Relaxed structures from a DFT study of these cases, among others:
- gaseous In(NMe2)3
- the reaction In(NMe2)2* + F* + Ga(NMe2)3(g) → In(NMe2)3* + GaF(NMe2)2(g) at a top In atom (originally bonded to 3 O and 3 F) on fluorinated bixbyite In2O3(111), with 3.4 F per nm²
- the reaction In* + 3 F* + 3 Ga(NMe2)3(g) → In vacancy + In(NMe2)3(g) + 3 GaF(NMe2)2(g) at a top In atom (originally bonded to 3 O and 3 F) on fluorinated bixbyite In2O3(111), with 3.4 F per nm²
- a top In atom (originally bonded to 3 O and 3 F) carrying 3 NMe2 (the surface has 3 F fewer) on fluorinated bixbyite In2O3(111), with 3.4 F per nm²
- a top In atom (originally bonded to 3 O and 3 F) carrying 2 NMe2 (the surface has 2 F fewer) on fluorinated bixbyite In2O3(111), with 3.4 F per nm²
- the reaction In(NMe2)2* + F* + HNMe2(g) → In(NMe2)3* + HF(g) at a top In atom (originally bonded to 3 O and 3 F) on fluorinated bixbyite In2O3(111), with 3.4 F per nm²
- the reaction In* + 3 F* + 3 HNMe2(g) → In vacancy + In(NMe2)3(g) + 3 HF(g) at a top In atom (originally bonded to 3 O and 3 F) on fluorinated bixbyite In2O3(111), with 3.4 F per nm²
- the reaction In(NMe2)3* → In vacancy + In(NMe2)3(g) at a top In atom (originally bonded to 3 O and 3 F) on fluorinated bixbyite In2O3(111), with 3.4 F per nm²

They can include metastable forms and reference structures, such as a clean host or a free molecule. Learned potentials proposed many of the starting structures, and made any amorphous part.

A slab (C6F9H18In48N3O66), relaxed in r2SCAN+rVV10 with the first 43 atoms held:
150
Lattice="14.3236 0 0 -7.1618 12.4046 0 0 0 27.5" pbc="T T F"
F 4.151 0.143 6.001
F 12.12 3.526 6
F 5.206 8.733 6
F -0.077 6.39 6.285
F 1.662 9.144 6.285
F -1.592 9.274 6.285
O 3.451 6.006 6.653
O -3.689 6.41 6.653
O 0.23 12.391 6.653
O 8.844 3.03 6.839
O 5.36 3.228 6.839
O 7.274 6.145 6.839
O 10.521 0.148 6.889
O 2.026 3.216 6.889
O 8.93 9.039 6.889
In -1.907 5.341 7.19
In 3.485 8.084 7.189
In -1.586 11.382 7.19
In 3.672 1.929 7.34
In 7.034 1.99 7.258
In 10.812 2.217 7.339
In 9.079 5.097 7.258
In 5.366 5.315 7.258
In 6.993 8.256 7.339
In -0.003 8.269 7.433
In 1.715 5.209 7.535
In -3.512 8.311 7.535
In 1.789 11.287 7.535
In 0.351 2.24 7.654
In -5.401 10.977 7.653
In 5.042 11.591 7.654
O 1.878 0.639 7.798
O 12.827 1.309 7.797
O 6.772 10.455 7.797
O -0.246 4.362 8.107
O 3.502 10.012 8.106
O -3.265 10.432 8.107
O 5.278 0.785 8.201
O 11.001 4.179 8.202
O 5.2 7.438 8.201
O -1.668 7.31 8.318
O 1.661 7.307 8.317
O -0.001 10.191 8.318
O 7.323 2.242 9.323
O 5.438 4.938 9.323
O 8.716 5.223 9.323
O 10.579 1.831 9.555
O 3.455 2.324 9.556
O 7.444 8.247 9.555
O 1.939 4.878 9.702
O -3.91 8.283 9.702
O 1.963 11.646 9.702
O 0.297 2.017 9.855
O -5.568 11.135 9.855
O 5.262 11.655 9.854
In 2.024 0.855 10.226
In 5.433 1.302 10.191
In 12.566 1.327 10.226
In 10.475 4.055 10.191
In 5.57 7.045 10.191
In 6.887 10.221 10.225
In 0.02 4.137 10.311
In 7.159 4.134 10.343
In -3.592 10.316 10.311
In 3.565 10.354 10.31
In 8.774 1.202 10.468
In 3.813 4.202 10.469
In 1.789 6.92 10.468
In 8.891 6.998 10.469
In -2.066 7.392 10.468
In 0.27 10.495 10.468
O -0.301 6.241 10.773
O 1.903 9.025 10.773
O -1.61 9.542 10.773
O -1.932 3.409 10.867
O 5.171 9.028 10.867
O -3.247 12.37 10.867
O 6.883 0.063 11.131
O 10.824 5.931 11.131
O 3.771 6.41 11.131
O 5.596 3.058 11.362
O 8.873 3.319 11.362
O 7.008 6.026 11.362
O 1.648 0.824 12.444
O 12.781 1.017 12.444
O 7.047 10.562 12.445
O 9.175 0.81 12.457
O 0.219 3.907 12.531
O 3.272 4.051 12.458
O 9.03 7.542 12.458
O -3.891 10.258 12.531
O 3.664 10.642 12.531
O 1.474 6.964 12.796
O -1.871 7.643 12.795
O 0.39 10.201 12.796
In -1.8 3.138 12.979
In -0.361 6.037 12.952
In 2.11 9.075 12.952
In 5.34 9.278 12.979
In -1.756 9.695 12.951
In -3.548 12.392 12.979
In 7.366 0.01 13.323
In 3.484 6.017 13.323
In 10.627 6.375 13.323
In 8.937 2.989 13.443
In 5.279 3.167 13.443
In 7.262 6.247 13.443
In 10.869 0.221 13.485
In 1.915 2.878 13.486
In 8.694 9.304 13.487
In 14.32 0 13.692
O -2.041 5.101 13.742
O 3.76 8.087 13.742
O -1.727 11.619 13.742
O 7.08 2.117 13.863
O 8.946 5.073 13.863
O 5.453 5.211 13.862
O 3.795 1.817 13.957
O 10.848 2.379 13.957
O 6.834 8.206 13.958
F 2.284 4.841 14.698
F -4.114 8.002 14.698
F 1.825 11.963 14.697
N 0.662 1.991 15.038
N -5.769 10.831 15.04
N 5.105 11.984 15.038
H -0.984 3.412 15.124
H 4.715 9.844 15.127
H -3.716 11.548 15.124
H 2.391 0.94 15.661
H 12.305 1.602 15.662
C -0.133 3.044 15.702
H 6.782 9.856 15.666
C 4.593 10.767 15.7
C -4.459 10.993 15.702
H 0.498 3.916 15.91
H -4.018 10.011 15.909
H 3.519 10.869 15.897
C 12.219 0.612 16.089
C 1.578 1.511 16.088
C 7.683 10.277 16.092
H 11.257 0.577 16.615
H 2.031 2.359 16.617
H 8.193 9.46 16.62
H -0.541 2.688 16.652
H 5.097 10.599 16.655
H -4.563 11.524 16.652
H 13.013 0.456 16.83
H 1.044 0.902 16.828
H 7.423 11.043 16.832

A molecule (C12H36In2N6), relaxed in r2SCAN+rVV10:
56
C12H36In2N6
In 0.059 -0.152 -1.567
N -0.369 -1.485 0.162
C 0.586 -2.579 0.368
C -1.732 -2.027 0.082
H 0.538 -3.31 -0.45
H 0.374 -3.114 1.302
H 1.603 -2.19 0.432
H -1.861 -2.658 -0.805
H -2.464 -1.218 0.041
H -1.965 -2.638 0.962
N 2.082 -0.216 -2.023
C 2.602 0.861 -2.844
C 2.658 -1.478 -2.444
H 2.419 0.722 -3.924
H 3.692 0.944 -2.719
H 2.168 1.822 -2.558
H 2.466 -1.719 -3.505
H 2.279 -2.306 -1.842
H 3.751 -1.457 -2.32
N -1.344 -0.025 -3.067
C -2.768 -0.163 -2.876
C -0.941 -0.448 -4.391
H -3.071 0.191 -1.889
H -3.127 -1.203 -2.981
H -3.317 0.436 -3.619
H -1.426 0.171 -5.162
H -1.205 -1.496 -4.615
H 0.139 -0.343 -4.52
In -0.158 0.162 1.651
N -1.938 0.278 2.7
C -2.284 1.543 3.315
C -2.236 -0.82 3.597
H -2.065 2.376 2.643
H -1.76 1.735 4.268
H -3.362 1.577 3.536
H -1.962 -1.778 3.148
H -1.72 -0.752 4.572
H -3.314 -0.857 3.814
N 1.704 -0.024 2.49
C 1.893 0.302 3.885
C 2.923 0.122 1.729
H 0.959 0.188 4.441
H 2.255 1.333 4.046
H 2.635 -0.368 4.347
H 3.699 -0.568 2.098
H 3.352 1.138 1.792
H 2.763 -0.098 0.668
N -0.231 1.512 -0.114
C 0.839 2.515 -0.151
C -1.535 2.171 -0.276
H 0.758 3.213 0.692
H 0.791 3.11 -1.072
H 1.814 2.03 -0.105
H -1.634 3.019 0.412
H -2.345 1.472 -0.056
H -1.667 2.548 -1.297

A molecule (C12H36In2N6), relaxed in r2SCAN+rVV10:
56
C12H36In2N6
In 0.132 -1.187 -1.066
N 0.216 -0.992 -3.135
C 1.47 -1.421 -3.725
C -0.899 -1.453 -3.937
H 1.596 -0.973 -4.723
H 1.553 -2.515 -3.855
H 2.32 -1.098 -3.116
H -0.839 -1.024 -4.949
H -1.849 -1.132 -3.505
H -0.938 -2.549 -4.063
N 0.687 -2.777 0.159
C -0.291 -3.776 0.54
C 1.939 -3.416 -0.199
H -1.243 -3.314 0.806
H 0.06 -4.333 1.422
H -0.489 -4.525 -0.247
H 2.686 -2.677 -0.499
H 2.35 -3.962 0.664
H 1.845 -4.147 -1.021
N -1.564 -0.075 -0.206
C -2.319 0.649 -1.24
C -2.495 -0.793 0.672
H -1.639 1.131 -1.944
H -2.953 1.425 -0.798
H -2.97 -0.033 -1.801
H -1.956 -1.265 1.493
H -3.225 -0.102 1.111
H -3.055 -1.561 0.123
In -0.215 1.296 0.959
N -0.811 3.217 0.479
C -2.061 3.645 1.073
C 0.148 4.301 0.476
H -2.782 2.823 1.109
H -2.514 4.45 0.475
H -1.957 4.035 2.101
H 1.087 3.991 0.013
H 0.383 4.692 1.483
H -0.239 5.149 -0.108
N 1.414 0.486 -0.314
C 1.815 1.438 -1.359
C 2.59 0.068 0.459
H 0.942 1.797 -1.906
H 2.495 0.972 -2.081
H 2.336 2.301 -0.928
H 3.034 0.912 1.002
H 3.367 -0.338 -0.202
H 2.313 -0.703 1.177
N -0.214 0.58 2.881
C -0.21 1.499 3.996
C 0.294 -0.72 3.247
H 0.795 1.652 4.427
H -0.851 1.131 4.812
H -0.593 2.478 3.696
H 1.317 -0.68 3.663
H 0.322 -1.397 2.387
H -0.339 -1.186 4.02
